Relaxed crystal structures

CsEuF3 (Pnma), relaxed in r2SCAN:
{"group": "Pnma", "cell": {"a": 6.715, "b": 9.525, "c": 6.746}, "sites": [["Cs", "4c", 0.0151, 0.25, 0.9977], ["Eu", "4b", 0, 0, 0.5], ["F", "4c", 0.4916, 0.25, 0.0494], ["F", "8d", 0.2759, 0.0257, 0.7243]]}

EuPO3 (P21/c), relaxed in r2SCAN:
{"group": "P2_1/n", "cell": {"a": 7.995, "b": 6.407, "c": 5.925, "beta": 94.72}, "sites": [["Eu", "4e", 0.2426, 0.3761, 0.9558], ["P", "4e", 0.074, 0.3898, 0.416], ["O", "4e", 0.2382, 0.4975, 0.3702], ["O", "4e", 0.9687, 0.3326, 0.1961], ["O", "4e", 0.0925, 0.2054, 0.5827]]}

EuSiO3 (P212121), relaxed in r2SCAN:
{"group": "P2_12_12_1", "cell": {"a": 4.416, "b": 5.349, "c": 11.967}, "sites": [["Eu", "4a", 0.2127, 0.8176, 0.3608], ["Si", "4a", 0.6713, 0.3115, 0.4241], ["O", "4a", 0.8045, 0.22, 0.5483], ["O", "4a", 0.732, 0.6055, 0.4111], ["O", "4a", 0.7554, 0.1276, 0.3237]]}

LiEuF3 (Pnma), relaxed in r2SCAN:
{"group": "Pnma", "cell": {"a": 5.635, "b": 7.713, "c": 5.43}, "sites": [["Eu", "4c", 0.0564, 0.25, 0.9886], ["Li", "4b", 0, 0, 0.5], ["F", "4c", 0.4892, 0.25, 0.0647], ["F", "8d", 0.291, 0.0356, 0.7094]]}
